Relaxed structures: amorphous SiO2/HfO2 with an oxide layer of 75% Y and 25% Be

Each slab has the added oxide between SiO2 below and HfO2 above. Learned potentials melted, quenched and relaxed it. DFT then relaxed only its middle, for up to 12 steps.

A slab (Be2Hf24O107Si24Y6), relaxed in r2SCAN:
163
Lattice="10.5 0 0 0 10.5 0 0 0 29" pbc="T T F"
O 5.676 0.878 5.325
O 5.989 3.707 5.457
O 4.788 8.552 5.54
O 7.83 5.786 5.732
O 5.156 6.067 6.087
Si 5.198 10.013 6.144
Si 5.959 2.256 6.207
Si 6.423 5.077 6.233
O -0.001 6.681 6.179
O 2.629 6.923 6.219
Si 4.192 7.309 6.447
O 2.158 2.069 6.601
O 1.403 4.589 6.596
Si 8.938 6.659 6.587
O 8.448 8.192 6.58
O 8.978 0.225 6.815
O 7.445 2.252 6.83
O 3.774 10.405 6.813
Si 1.363 6.176 6.919
O 10.113 2.678 7.123
O 6.44 9.789 7.165
O 4.737 2.256 7.307
Si 1.163 3.161 7.283
Si 3.377 1.341 7.397
Si 8.837 1.728 7.427
Si 8.029 9.513 7.373
O 6.666 4.734 7.827
O 4.245 7.67 8.044
O 8.926 6.031 8.098
O 1.363 6.406 8.547
O 6.693 7.176 8.668
O 1.645 3.34 8.838
Si 7.486 5.762 8.781
O 2.813 1.052 8.894
O 8.643 1.626 9.035
O 8.263 9.516 8.983
Si 5.213 7.354 9.285
Si 1.938 2.058 9.795
O 5.55 8.799 9.996
O 0.596 1.2 10.119
Si 1.229 6.911 10.104
Si 7.042 9.496 10.123
O 7.219 4.972 10.172
O 4.901 6.137 10.29
O 0.223 8.136 10.326
Si 9.552 1.786 10.387
O 6.669 0.491 10.647
O 9.721 3.388 10.603
O 2.668 7.478 10.806
O 0.936 5.485 10.87
Si 5.834 5.007 10.983
O 2.613 2.546 11.156
O 4.973 3.696 11.184
O 7.718 8.663 11.363
Si 10.207 4.654 11.515
O 9.16 0.805 11.589
O 9.035 5.731 11.724
Y 0.028 9.623 11.851
Si 3.96 2.726 12.031
Si 6.271 1.032 12.118
O 4.667 1.262 12.098
Si 2.755 7.763 12.412
O 6.347 5.546 12.491
Be 8.062 5.538 12.803
O 6.94 2.265 12.893
O 0.057 3.961 12.949
Si 7.473 8.865 12.947
O 1.225 7.657 12.952
O 3.353 9.129 13.039
O 3.856 6.649 13.081
O 6.686 10.289 13.212
O 3.61 3.28 13.487
Si 5.418 6.508 13.543
O 8.976 8.879 13.538
O 1.305 0.168 13.635
O 6.461 7.758 13.584
O 8.687 5.497 14.201
Be 2.95 2.39 14.509
Y 10.215 7.214 14.534
Y 7.637 1.396 14.736
O 9.729 1.519 14.741
Hf 10.207 3.875 14.84
Si 0.737 1.044 14.891
O 5.346 5.753 14.944
Hf 2.958 9.816 14.906
O 1.454 2.542 14.972
O 3.78 1.238 15.236
O 0.895 5.438 15.252
O 8.204 3.355 15.54
Y 2.971 6.25 15.633
O 1.552 8.166 15.583
O 4.239 8.366 15.644
Y 7.346 5.55 15.915
O 1.264 0.125 16.104
O 8.479 7.431 16.066
O 3.412 4.451 16.841
O 6.823 1.486 16.88
Y 4.787 2.59 16.87
O 9.343 4.769 17.21
O 6.452 4.114 17.46
Hf 1.239 8.816 17.46
O 6.521 9.3 17.528
O 9.766 9.719 17.458
O 3.122 9.878 17.452
Hf 4.587 8.341 17.614
Hf 8.279 2.972 17.674
O 5.708 6.683 17.725
O 10.052 2.046 17.792
O 2.832 7.226 17.77
Hf 8.335 8.315 17.799
O 10.467 7.377 18.21
O 2.639 2.432 18.456
O 4.904 1.52 18.733
Hf 2.816 4.377 18.7
Hf 6.491 0.334 18.881
Hf 9.808 5.645 18.939
Hf 9.785 0.534 18.991
Hf 6.399 5.393 19.04
O 8.018 6.748 19.009
Hf 3.098 0.586 19.056
O 8.003 1.611 19.222
O 1.198 10.061 19.328
O 0.986 4.584 19.447
O 8.164 4.269 19.474
O 4.637 4.434 19.518
O 4.673 9.573 19.474
O 8.207 9.615 19.522
O 2.886 0.367 21.14
O 6.386 0.37 21.14
O 9.878 0.372 21.141
O 2.887 5.617 21.139
O 6.384 5.62 21.139
O 9.878 5.621 21.139
O 2.89 3.091 21.331
O 6.391 3.093 21.336
O 9.89 3.095 21.337
O 2.891 8.341 21.332
O 6.391 8.344 21.337
O 9.889 8.345 21.337
Hf 1.14 4.207 21.623
Hf 4.64 4.208 21.623
Hf 8.139 4.211 21.626
Hf 1.141 9.457 21.624
Hf 4.641 9.458 21.625
Hf 8.139 9.461 21.628
Hf 2.89 1.622 22.723
Hf 6.39 1.623 22.726
Hf 9.889 1.625 22.726
Hf 2.891 6.871 22.722
Hf 6.391 6.871 22.725
Hf 9.889 6.874 22.724
O 1.137 0.328 23.093
O 4.641 0.328 23.096
O 8.136 0.331 23.1
O 1.143 2.769 23.15
O 1.137 5.578 23.091
O 4.64 5.577 23.095
O 8.135 5.581 23.098
O 1.143 8.019 23.149
O 4.638 2.77 23.15
O 8.141 2.773 23.152
O 4.64 8.019 23.151
O 8.142 8.022 23.152

A slab (Be2Hf24O107Si24Y6), relaxed in r2SCAN:
163
Lattice="10.5 0 0 0 10.5 0 0 0 29" pbc="T T F"
O 8.543 4.627 5.343
O 1.223 1.496 5.374
O 0.797 4.043 5.367
O 10.306 6.548 5.364
O 5.775 4.204 5.603
O 3.434 2.932 5.658
O 0.224 9.252 5.702
Si 10.056 5 5.847
Si 1.808 2.898 5.982
Si 1.114 0.074 6.155
Si 7.151 4.893 6.166
O 6.842 6.506 6.199
O 2.092 7.518 6.195
Si 0.482 7.724 6.247
O 2.669 10.062 6.208
O 4.549 8.046 6.505
Si 4.738 3.371 6.561
Si 3.081 8.616 6.842
Si 5.918 7.465 7.136
O 5.706 2.26 7.331
O 0.391 0.531 7.523
O 10.038 4.964 7.478
O 1.788 3.089 7.62
O 7.397 4.171 7.613
O 6.677 8.809 7.617
O 8.363 1.619 7.708
O 4.088 4.281 7.757
O 0.072 7.45 7.822
Si 7.131 2.637 8.098
Si 9.507 0.617 8.33
O 5.611 6.534 8.428
O 2.691 8.867 8.408
O 8.942 9.605 8.435
Si 2.647 4.184 8.492
O 1.87 5.605 8.482
Si 0.286 5.98 8.503
Si 7.537 9.067 8.963
O 4.4 0.399 9.112
O 6.597 2.203 9.566
Si 3.254 9.839 9.614
O 7.645 7.621 9.717
O 9.681 1.236 9.791
Si 6.447 6.49 9.884
O 6.794 10.125 9.933
O 2.865 3.622 9.97
O 10.352 5.843 10.043
Si 5.691 0.818 10.051
O 2.023 0.118 10.348
O 6.974 5.091 10.438
O 4.031 8.978 10.728
O 10.32 3.386 10.998
Si 9.589 1.934 11.243
O 5.655 7.04 11.245
Si 10.488 4.933 11.388
O 5.259 1.345 11.473
Y 6.356 3.255 11.59
Si 2.718 3.622 11.557
Si 1.652 0.721 11.81
Si 4.401 7.903 11.852
O 8.206 2.174 11.963
O 1.611 4.859 11.968
O 0.07 0.917 12.084
O 2.255 2.195 12.081
O 3.146 7.015 12.185
O 4.067 4.031 12.293
O 9.579 5.566 12.507
Be 2.478 5.925 12.887
O 2.251 10.23 12.936
Y 7.639 6.129 13.117
O 5.03 8.588 13.203
O 6.406 4.507 13.36
Y 4.618 4.242 14.434
O 2.782 5.569 14.363
Si 2.095 10.16 14.534
Si 5.722 8.741 14.648
O 6.923 7.642 14.772
O 6.319 10.252 14.878
O 2.067 8.593 14.959
O 0.716 0.313 15.1
O 8.142 5.414 15.167
O 3.291 0.562 15.305
O 0.415 5.057 15.38
Si 1.979 4.937 15.65
O 5.444 2.689 15.804
O 2.476 3.411 15.807
O 4.697 8.503 15.903
Y 9 0.381 15.955
O 9.711 2.305 16.078
Hf 5.237 0.833 16.198
O 5.467 5.408 16.235
Hf 9.36 4.27 16.255
Hf 7.171 6.494 16.592
Hf 2.855 7.98 16.615
Y 1.598 1.564 16.703
Be 5.665 3.943 16.874
O 2.49 5.916 16.904
O 7.098 0.775 17.266
O 7.245 3.951 17.399
O 9.109 6.026 17.414
O 7.475 8.405 17.532
O 2.541 9.76 17.474
O 10.278 0.009 17.673
O 4.31 3.775 17.917
O 0.138 4.054 17.961
O 4.317 0.97 18.14
O 1.058 7.657 18.262
O 3.982 7.831 18.524
O 6.787 6.252 18.757
Y 3.676 5.739 18.922
Hf 10.457 6.061 18.864
O 1.963 2.174 19.083
Hf 0.153 9.257 19.104
Hf 3.714 9.689 19.083
Hf 7.411 0.916 19.219
Hf 7.209 4.216 19.317
O 8.825 2.333 19.382
Hf 4.08 2.594 19.378
Hf 7.375 8.054 19.404
O 6.092 2.372 19.576
Hf 0.236 3.042 19.618
O 9.339 7.623 19.58
O 5.803 9.791 19.782
O 1.73 4.888 19.855
O 8.752 9.985 19.882
O 5.29 4.658 20.002
O 9.116 4.798 19.96
O 1.91 9.86 19.965
O 0.224 1.013 21.52
O 3.731 1.009 21.515
O 7.236 1.01 21.515
O 0.234 6.265 21.529
O 3.74 6.264 21.521
O 7.235 6.263 21.524
O 0.232 3.739 21.718
O 3.735 3.736 21.706
O 7.234 3.735 21.715
O 0.229 8.985 21.721
O 3.73 8.984 21.714
O 7.234 8.982 21.716
Hf 1.985 4.855 22.005
Hf 5.485 4.853 22.003
Hf 8.982 4.854 22.011
Hf 1.98 10.101 22.004
Hf 5.483 10.098 21.998
Hf 8.98 10.102 22.005
Hf 0.23 2.266 23.105
Hf 3.733 2.267 23.097
Hf 7.231 2.262 23.101
Hf 0.232 7.518 23.114
Hf 3.733 7.515 23.108
Hf 7.232 7.514 23.111
O 1.98 0.974 23.471
O 5.483 0.97 23.467
O 8.978 0.971 23.478
O 1.986 3.415 23.527
O 5.479 3.412 23.527
O 8.98 3.413 23.535
O 1.991 6.223 23.479
O 5.483 6.22 23.48
O 8.981 6.222 23.486
O 1.982 8.666 23.535
O 5.482 8.664 23.531
O 8.98 8.665 23.539

A slab (Be2Hf24O107Si24Y6), relaxed in r2SCAN:
163
Lattice="10.5 0 0 0 10.5 0 0 0 29" pbc="T T F"
O 4.267 8.167 5.247
O 5.078 5.465 5.3
O 4.216 2.88 5.375
O 3.462 0.288 5.49
O 9.48 2.924 5.687
O 6.843 3.628 5.739
O 1.594 2.156 5.769
Si 5.203 6.975 5.926
O 1.657 8.867 5.886
Si 3.172 1.799 6.046
Si 5.261 3.991 6
O 6.788 7.422 6.028
Si 3.259 9.254 5.997
O 10.28 0.239 6.122
O 8.656 5.58 6.209
Si 0.085 1.847 6.318
Si 8.335 3.964 6.314
O 9.494 8.159 6.258
Si 0.212 9.227 6.609
Si 8.275 7.118 6.69
O 4.516 6.729 7.366
O 4.916 3.97 7.612
O 3.715 9.208 7.567
O 3.427 1.845 7.657
O 0.013 2.103 7.92
O 8.313 3.641 7.894
O 0.502 9.185 8.228
O 8.092 7.309 8.31
Si 3.869 7.798 8.365
Si 4.4 2.756 8.586
Si 9.313 2.744 8.788
O 2.362 7.375 8.793
O 5.733 1.923 8.981
O 8.35 1.514 9.237
Si 0.987 8.041 9.309
O 10.361 6.871 9.4
Si 8.777 6.93 9.696
O 4.668 8.145 9.716
O 3.528 3.257 9.825
Si 6.975 1.825 10.033
O 9.781 3.508 10.138
O 8.168 5.556 10.273
O 8.362 8.023 10.803
O 7.288 3.201 10.934
O 1.193 8.538 10.854
O 6.82 0.566 11.039
Si 8.586 4.205 11.019
Si 4.534 8.178 11.326
Si 3.207 2.878 11.376
O 1.775 2.228 11.682
O 4.392 1.808 11.766
O 3.273 7.285 11.826
O 5.891 7.479 11.826
O 4.481 9.67 11.957
Si 7.432 7.841 12.118
O 3.434 4.234 12.195
O 0.788 6.249 12.207
Si 1.693 7.643 12.156
Si 7.478 0.387 12.518
O 9.243 4.521 12.485
O 8.799 1.24 12.72
Si 4.61 0.568 12.759
O 7.61 9.295 12.856
Y 0.244 2.062 13.069
Be 4.218 4.892 13.171
O 7.904 6.819 13.236
Si 10.35 5.502 13.313
O 6.141 0.787 13.466
O 1.638 8.352 13.574
O 3.608 0.623 13.996
O 0.613 4.158 13.981
O 4.804 5.137 14.467
O 10.138 6.497 14.57
O 0.648 0.581 14.776
Y 8.275 7.882 15.032
O 8.458 10.283 15.191
O 2.154 2.793 15.518
Si 1.15 4.041 15.575
Y 1.537 7.66 15.61
Hf 2.737 0.876 15.735
O 2.069 5.396 15.741
Be 3.782 5.402 15.653
Si 9.975 10.48 15.724
Y 6.544 0.796 15.841
Y 6.458 4.492 15.911
O 7.664 2.702 15.978
O 6.031 9.117 15.965
O 10.204 8.905 16.23
O 7.862 6.112 16.313
O 3.922 6.882 16.315
O 2.926 9.439 16.276
O 10.316 3.672 16.41
O 4.515 1.613 16.523
O 4.318 4.443 16.871
O 9.906 0.866 17.081
Hf 4.543 8.635 17.099
Hf 9.022 2.729 17.634
O 2.326 1.197 17.879
O 1.905 7.464 17.929
O 7.516 0.889 18.024
O 7.198 4.214 18.05
Hf 3.618 2.815 18.052
O 2.002 4.154 18.121
O 7.305 7.877 18.143
Hf 3.225 5.88 18.173
Hf 8.36 6.062 18.283
Y 8.862 9.501 18.264
O 9.64 4.563 18.802
O 4.59 7.257 18.8
O 9.776 7.352 18.874
O 5.271 9.711 18.857
O 5.089 2.238 19.283
O 10.384 2.227 19.273
O 4.331 4.604 19.361
O 0.005 9.761 19.496
Hf 1.337 0.767 19.591
Hf 6.38 0.769 19.651
Hf 0.848 4.029 19.718
Hf 1.061 7.935 19.653
Hf 6.166 7.986 19.73
Hf 6.163 4.053 19.768
O 1.947 5.99 20.098
O 7.171 6.011 20.061
O 2.317 2.538 20.2
O 7.462 2.501 20.243
O 2.361 9.506 20.204
O 7.517 9.553 20.216
O 1.037 0.764 21.833
O 6.286 0.761 21.834
O 1.037 4.262 21.835
O 6.284 4.263 21.835
O 1.036 7.763 21.832
O 6.287 7.759 21.833
O 3.564 0.763 22.034
O 8.816 0.76 22.033
O 3.564 4.266 22.033
O 8.814 4.258 22.034
O 3.565 7.764 22.032
O 8.815 7.761 22.031
Hf 2.454 2.514 22.318
Hf 7.703 2.509 22.319
Hf 2.453 6.015 22.318
Hf 7.704 6.01 22.318
Hf 2.454 9.512 22.318
Hf 7.705 9.511 22.318
Hf 5.039 0.761 23.421
Hf 10.293 0.759 23.421
Hf 5.039 4.263 23.422
Hf 10.29 4.258 23.421
Hf 5.042 7.761 23.42
Hf 10.289 7.759 23.419
O 1.088 2.51 23.791
O 3.894 2.515 23.846
O 6.334 2.511 23.79
O 9.146 2.508 23.846
O 1.088 6.013 23.792
O 3.897 6.015 23.845
O 6.338 6.014 23.793
O 9.147 6.009 23.843
O 1.088 9.511 23.791
O 3.896 9.512 23.845
O 6.337 9.514 23.79
O 9.146 9.509 23.845

A slab (Be2Hf24O107Si24Y6), relaxed in r2SCAN:
163
Lattice="10.5 0 0 0 10.5 0 0 0 29" pbc="T T F"
O 6.141 0.869 5.339
O 5.346 5.989 5.517
O 4.824 8.987 5.46
O 8.602 1.873 5.626
O 6.362 3.542 5.566
O 3.577 0.885 5.96
Si 7.016 2.098 5.966
Si 4.957 0.007 6.067
O 0.947 1.643 6.1
O 10.083 3.88 6.089
Si 5.143 7.518 6.127
O 1.465 5.712 6.194
O 9.335 6.486 6.15
Si 9.977 2.309 6.435
Si 5.979 4.816 6.496
Si 10.425 5.354 6.646
O 6.708 7.78 6.607
Si 2.174 0.802 6.78
O 1.809 9.721 6.752
Si 7.979 6.825 7.026
O 3.753 7.246 6.99
O 7.331 5.355 7.215
Si 2.366 6.455 7.344
O 6.782 2.084 7.579
O 5.356 10.391 7.665
O 5.014 4.557 7.776
O 1.222 7.476 7.89
O 9.706 1.882 7.981
Si 1.21 9.049 8.099
O 10.347 5.186 8.261
O 8.545 7.534 8.345
Si 6.513 0.741 8.436
O 2.41 1.189 8.376
O 10.334 9.829 8.375
O 2.702 5.34 8.471
O 7.905 10.429 8.454
Si 9.359 0.531 8.816
Si 4.13 4.897 9.092
O 2.084 9.363 9.434
O 7.936 4.216 9.608
Si 9.417 4.817 9.577
Si 2.41 0.41 9.796
O 4.992 5.957 9.927
Si 8.642 7.684 9.926
O 6.219 0.972 9.978
O 4.054 3.561 10.096
O 9.372 0.976 10.373
O 9.066 6.222 10.449
O 7.121 7.902 10.54
O 3.795 0.363 10.558
O 10.369 4.077 10.648
O 9.642 8.679 10.684
O 1.398 1.153 10.789
Y 6.766 5.428 11.003
Si 5.227 0.61 11.174
Si 10.485 1.146 11.55
Si 4.354 3.294 11.684
Si 6.675 8.53 12.009
O 5.612 9.763 11.998
O 5.224 1.946 12.07
Si 10.07 4.011 12.249
O 5.225 4.499 12.348
Si 9.587 8.999 12.301
O 10.262 2.406 12.53
O 3 3.036 12.5
O 10.396 10.363 12.527
O 7.998 9.208 12.624
O 6.097 7.273 12.812
O 8.626 4.459 12.854
O 0.831 4.824 12.925
Be 2.195 4.144 13.073
O 10.13 7.857 13.268
Y 4.639 6.016 14.009
O 2.775 4.724 14.375
O 3.406 7.97 14.401
Be 1.161 5.158 14.57
O 1.632 1.872 15.05
Y 3.831 2.688 15.067
Y 8.218 4.183 15.063
O 0.064 4.131 15.19
Hf 9.952 7.994 15.245
Y 5.188 9.201 15.258
O 5.025 0.905 15.366
O 5.654 4.403 15.396
O 1.24 6.542 15.378
Si 2.278 7.856 15.537
O 1.248 9.099 15.545
O 8.675 9.436 15.451
O 9.206 2.005 15.551
Si 0.266 2.573 15.6
O 8.812 6.299 15.621
O 5.326 7.041 15.771
Hf 8.446 0.309 16.849
O 6.54 9.709 16.997
O 3.775 9.811 17.031
Y 1.834 0.533 17.123
Hf 5.54 5.586 17.123
O 2.829 7.531 17.057
O 0.621 2.499 17.184
O 3.641 2.168 17.26
O 3.477 4.985 17.346
O 6.99 1.765 17.366
O 7.598 4.508 17.398
O 10.37 7.608 17.387
O 10.296 10.473 17.478
Hf 5.19 0.753 17.594
Hf 8.791 6.235 17.676
O 6.952 7.009 17.695
Hf 1.672 5.962 17.842
O 10.311 4.971 18.028
Hf 3.468 8.612 18.84
O 8.41 9.825 18.779
Hf 7.013 3.119 18.86
Hf 3.587 3.46 18.887
O 5.431 4.441 18.868
Hf 6.752 8.609 18.896
Hf 10.33 8.964 18.921
O 1.755 9.701 18.923
Hf 0.272 3.223 18.988
O 1.896 4.519 19.243
O 5.146 9.869 19.152
O 5.27 2.002 19.338
O 8.873 2.416 19.333
O 5.051 7.305 19.306
O 1.872 2.002 19.382
O 1.834 7.188 19.378
O 8.832 7.335 19.419
O 0.025 3.228 21.031
O 3.519 3.23 21.029
O 7.027 3.228 21.028
O 0.024 8.477 21.026
O 3.519 8.48 21.026
O 7.027 8.478 21.023
O 0.028 0.701 21.221
O 3.527 0.705 21.22
O 7.028 0.703 21.222
O 0.03 5.95 21.222
O 3.527 5.954 21.221
O 7.029 5.952 21.215
Hf 1.777 1.822 21.513
Hf 5.278 1.82 21.512
Hf 8.779 1.819 21.513
Hf 1.777 7.071 21.512
Hf 5.279 7.069 21.507
Hf 8.78 7.069 21.509
Hf 0.028 4.484 22.615
Hf 3.527 4.487 22.612
Hf 7.029 4.486 22.608
Hf 0.027 9.733 22.611
Hf 3.526 9.736 22.61
Hf 7.028 9.732 22.609
O 1.778 0.386 23.04
O 5.277 0.384 23.038
O 8.778 0.382 23.04
O 1.776 3.195 22.985
O 5.277 3.195 22.98
O 8.778 3.192 22.984
O 1.78 5.637 23.042
O 5.28 5.635 23.036
O 8.777 5.635 23.038
O 1.775 8.444 22.981
O 5.277 8.443 22.975
O 8.777 8.441 22.978

A slab (Be2Hf24O107Si24Y6), relaxed in r2SCAN:
163
Lattice="10.5 0 0 0 10.5 0 0 0 29" pbc="T T F"
O 1.266 4.502 5.334
O 0.423 7.21 5.443
O 9.204 5.132 5.511
O 2.024 1.841 5.66
O 6.231 4.824 5.699
O 1.295 9.807 5.728
O 7.524 7.031 5.768
O 6.347 9.361 5.849
Si 0.225 5.643 5.899
O 9.134 9.117 5.883
O 3.734 3.728 6.043
Si 7.704 5.474 6.106
Si 2.143 3.384 6.163
Si 0.193 8.676 6.168
Si 7.675 8.526 6.33
O 3.873 10.435 6.251
Si 2.305 0.413 6.393
Si 4.957 4.532 6.728
Si 5.14 9.681 6.925
O 4.251 5.845 7.366
O 0.579 5.734 7.493
O 1.551 3.405 7.705
O 7.866 5.01 7.654
O 4.654 8.32 7.664
O 0.396 8.59 7.759
O 5.615 3.677 7.945
O 2.048 0.667 7.977
O 7.579 8.41 7.955
O 5.914 10.472 8.126
O 7.849 2.363 8.394
Si 7.139 3.821 8.474
Si 4.088 7.032 8.454
Si 1.022 4.642 8.617
O 2.556 7.418 8.804
O 10.335 1.316 8.86
Si 7.001 9.549 8.949
Si 1.189 8.236 9.107
Si 8.822 1.445 9.343
Si 1.27 0.711 9.365
O 8.241 10.465 9.35
O 10.155 4.617 9.585
O 4.99 6.543 9.699
O 1.903 5.157 9.915
O 1.294 9.654 9.89
O 6.831 4.415 9.986
O 0.315 7.257 10.099
O 6.425 9.017 10.361
O 1.933 1.656 10.457
Si 0.434 5.718 10.56
Si 6.017 5.679 10.624
O 8.883 1.976 10.859
O 7.198 6.675 11.159
Si 6.812 8.171 11.697
O 5.181 5.271 11.955
O 0.154 5.521 12.118
Si 8.368 2.172 12.348
Y 2.314 1.998 12.45
O 6.767 2.119 12.507
O 8.101 8.746 12.511
O 8.656 3.797 12.675
O 5.587 8.104 12.735
O 2.571 8.265 12.753
O 1.021 0.136 13.157
Si 10.136 4.397 13.178
O 3.504 0.27 13.256
O 0.65 3.143 13.255
Y 4.033 6.833 13.304
O 9.147 1.254 13.411
Y 6.5 4.191 13.443
O 4.153 2.985 13.511
Si 2.345 9.629 13.559
Y 5.447 1.144 14.107
Si 8.115 8.974 14.124
Si 10.291 0.419 14.233
O 6.945 10.076 14.516
O 9.568 9.509 14.584
O 9.894 4.932 14.654
O 4.854 5.17 14.784
Si 3.844 3.877 14.859
O 2.352 4.394 14.917
O 7.53 7.763 15.038
O 6.641 2.872 15.081
O 2.041 9.295 15.095
O 0.343 1.232 15.523
O 4.174 7.75 15.546
Y 0.561 3.512 15.794
O 4.713 0.056 15.917
Hf 5.921 8.802 15.859
Be 2.754 8.348 15.985
O 4.332 2.961 16.142
Be 5.978 3.178 16.424
O 2.153 2.29 17.314
O 2.242 7.593 17.278
Hf 3.968 1.195 17.429
O 6.235 4.556 17.394
Y 4.235 6.105 17.4
O 6.176 7.286 17.365
O 9.443 2.199 17.534
O 9.683 4.85 17.525
O 6.578 9.787 17.507
O 6.086 1.97 17.573
O 2.237 4.939 17.565
O 9.503 7.358 17.613
O 9.473 10.158 17.649
O 2.448 10.297 17.651
Hf 0.651 0.906 17.843
Hf 7.842 6.192 17.892
Hf 7.828 0.936 18.034
Hf 0.731 6.302 18.015
O 4.227 7.677 19.014
O 4.126 2.418 19.1
Hf 5.93 3.485 19.132
Hf 9.496 3.546 19.122
Hf 2.437 3.593 19.069
Hf 5.978 8.735 19.142
Hf 9.504 8.795 19.13
Hf 2.572 8.881 19.08
O 0.72 2.41 19.334
O 7.75 2.422 19.436
O 7.735 7.624 19.358
O 0.817 7.704 19.428
O 4.365 10.183 19.446
O 4.306 4.898 19.456
O 7.789 4.973 19.507
O 0.723 10.21 19.55
O 0.718 4.98 19.606
O 7.788 10.206 19.639
O 2.52 3.816 21.219
O 6.024 3.808 21.222
O 9.52 3.811 21.219
O 2.515 9.062 21.219
O 6.021 9.058 21.224
O 9.511 9.061 21.222
O 2.52 1.086 21.421
O 6.021 1.083 21.427
O 9.518 1.087 21.423
O 2.518 6.338 21.405
O 6.017 6.332 21.413
O 9.515 6.336 21.409
Hf 0.767 5.221 21.697
Hf 4.266 5.219 21.703
Hf 7.767 5.217 21.703
Hf 0.767 10.472 21.708
Hf 4.268 10.472 21.715
Hf 7.769 10.469 21.716
Hf 2.52 2.558 22.805
Hf 6.022 2.554 22.809
Hf 9.522 2.557 22.807
Hf 2.516 7.802 22.798
Hf 6.018 7.8 22.803
Hf 9.516 7.8 22.801
O 0.771 1.406 23.236
O 4.269 1.406 23.241
O 7.771 1.404 23.244
O 0.769 3.847 23.17
O 4.267 3.845 23.175
O 7.772 3.844 23.177
O 7.767 6.648 23.229
O 0.768 6.651 23.225
O 4.265 6.65 23.229
O 0.763 9.091 23.173
O 4.263 9.09 23.177
O 7.766 9.088 23.183

A slab (Be2Hf24O107Si24Y6), relaxed in r2SCAN:
163
Lattice="10.5 0 0 0 10.5 0 0 0 29" pbc="T T F"
O 4.432 2.27 5.275
O 1.666 3.479 5.392
O 6.175 0.134 5.561
O 9.395 3.806 5.62
O 7.003 2.709 5.693
O 8.606 9.774 5.944
Si 5.783 1.675 6.003
Si 3.135 2.977 6.008
O 7.207 5.324 6.235
O 6.801 7.912 6.217
Si 0.353 3.848 6.344
Si 7.929 3.869 6.346
O 0.163 8.031 6.267
Si 7.053 9.508 6.387
O 0.58 0.2 6.501
O 3.737 4.37 6.574
O 2.503 6.864 6.72
Si 10.016 9.482 6.684
O 2.725 1.775 7.014
O 0.433 5.36 6.96
Si 6.63 6.561 7.122
Si 0.928 6.899 7.173
Si 3.577 5.791 7.319
O 5.041 6.431 7.411
Si 1.262 1.297 7.504
O 0.365 2.667 7.49
O 5.627 1.62 7.637
O 8.175 3.65 7.933
O 6.676 9.743 7.96
O 9.646 9.429 8.252
O 7.392 6.573 8.567
Si 6.426 0.661 8.695
O 0.65 7.372 8.729
O 2.892 5.455 8.751
O 1.536 0.612 8.932
O 7.923 1.244 8.957
Si 8.361 2.745 9.246
O 9.595 5.36 9.546
Si 10.287 8.548 9.465
O 9.902 2.736 9.847
Si 8.349 6.41 9.838
O 3.877 3.107 9.904
O 5.452 0.809 9.985
Si 3.008 4.477 10.065
O 9.027 7.819 10.236
O 1.439 4.1 10.436
Si 10.349 4.228 10.427
O 7.503 3.357 10.467
O 0.426 9.32 10.728
Si 4.411 1.821 10.82
Y 0.865 0.978 10.862
O 7.538 5.86 11.121
O 3.065 0.987 11.288
O 3.591 5.263 11.33
Si 7.932 4.393 11.672
O 9.58 4.305 11.858
O 9.285 0.707 12.188
O 5.149 2.141 12.229
Y 9.583 9.147 12.685
Si 3.429 5.217 12.949
O 7.244 3.846 12.969
O 7.712 8.15 12.988
O 6.263 10.313 13.161
Y 4.037 0.319 13.279
O 4.832 8.232 13.322
Y 7.556 1.589 13.358
O 2.474 4.021 13.443
O 2.767 6.62 13.379
Si 6.385 8.743 13.619
O 4.883 5.068 13.659
Be 5.923 3.927 13.759
O 2.479 9.159 13.929
Si 3.429 7.871 14.184
O 2.587 1.584 14.305
O 10.149 9.869 14.631
Si 2.242 3.102 14.806
O 8.756 2.121 15.148
O 6.088 3.266 15.113
O 9.286 4.853 15.15
O 0.726 3.047 15.242
Be 9.77 3.369 15.179
O 6.441 8.701 15.258
O 4.261 10.375 15.443
O 6.849 0.589 15.724
O 3.729 7.375 15.707
Y 1.747 10.484 15.703
O 3.239 3.621 16.017
Y 4.954 5.319 15.965
Si 5.679 9.968 16.019
Hf 9.052 0.19 16.125
O 7.056 6.175 16.128
Si 8.434 5.364 16.373
Hf 6.892 2.517 16.838
O 0.104 0.369 17.191
O 8.756 8.878 17.24
O 2.381 1.238 17.443
O 8.169 4.077 17.366
O 1.756 8.999 17.454
O 5.481 9.215 17.47
O 5.443 3.905 17.62
O 9.101 6.346 17.568
O 8.254 1.28 17.715
O 5.346 1.361 17.693
O 1.723 6.553 17.794
O 5.162 6.617 17.843
Hf 3.728 2.582 17.931
Hf 7.057 7.79 17.859
Hf 3.427 7.832 18.027
Hf 0.061 7.884 18.071
Hf 1.627 0.195 19.06
O 3.388 4.204 19.11
O 0.068 4.149 19.182
O 3.552 9.455 19.212
Hf 5.415 0.058 19.308
Hf 8.8 0.228 19.327
Hf 8.774 4.996 19.33
Hf 5.404 5.15 19.337
O 7.13 9.291 19.281
Hf 1.659 5.276 19.359
O 10.474 9.329 19.388
O 7.131 6.617 19.511
O 3.568 1.493 19.707
O 7.03 4.118 19.742
O 10.472 6.69 19.738
O 0.035 1.331 19.765
O 3.451 6.726 19.753
O 7 1.261 19.867
O 1.768 0.261 21.391
O 5.269 0.265 21.391
O 8.775 0.261 21.392
O 1.766 5.511 21.392
O 5.266 5.514 21.39
O 8.775 5.513 21.392
O 1.767 2.79 21.587
O 5.264 2.792 21.584
O 8.765 2.79 21.589
O 1.764 8.039 21.591
O 5.263 8.041 21.588
O 8.761 8.039 21.59
Hf 0.016 1.676 21.875
Hf 3.515 1.678 21.875
Hf 7.013 1.68 21.876
Hf 0.013 6.926 21.878
Hf 3.513 6.929 21.877
Hf 7.012 6.928 21.878
Hf 1.767 4.263 22.976
Hf 5.264 4.264 22.975
Hf 8.768 4.263 22.976
Hf 1.765 9.514 22.977
Hf 5.264 9.514 22.976
Hf 8.765 9.513 22.977
O 0.016 0.307 23.349
O 3.514 0.309 23.348
O 7.016 0.308 23.346
O 3.514 5.559 23.349
O 7.016 5.557 23.347
O 0.016 3.117 23.399
O 3.517 3.117 23.401
O 7.013 3.118 23.4
O 0.017 5.558 23.351
O 0.012 8.367 23.401
O 3.515 8.369 23.402
O 7.01 8.367 23.404
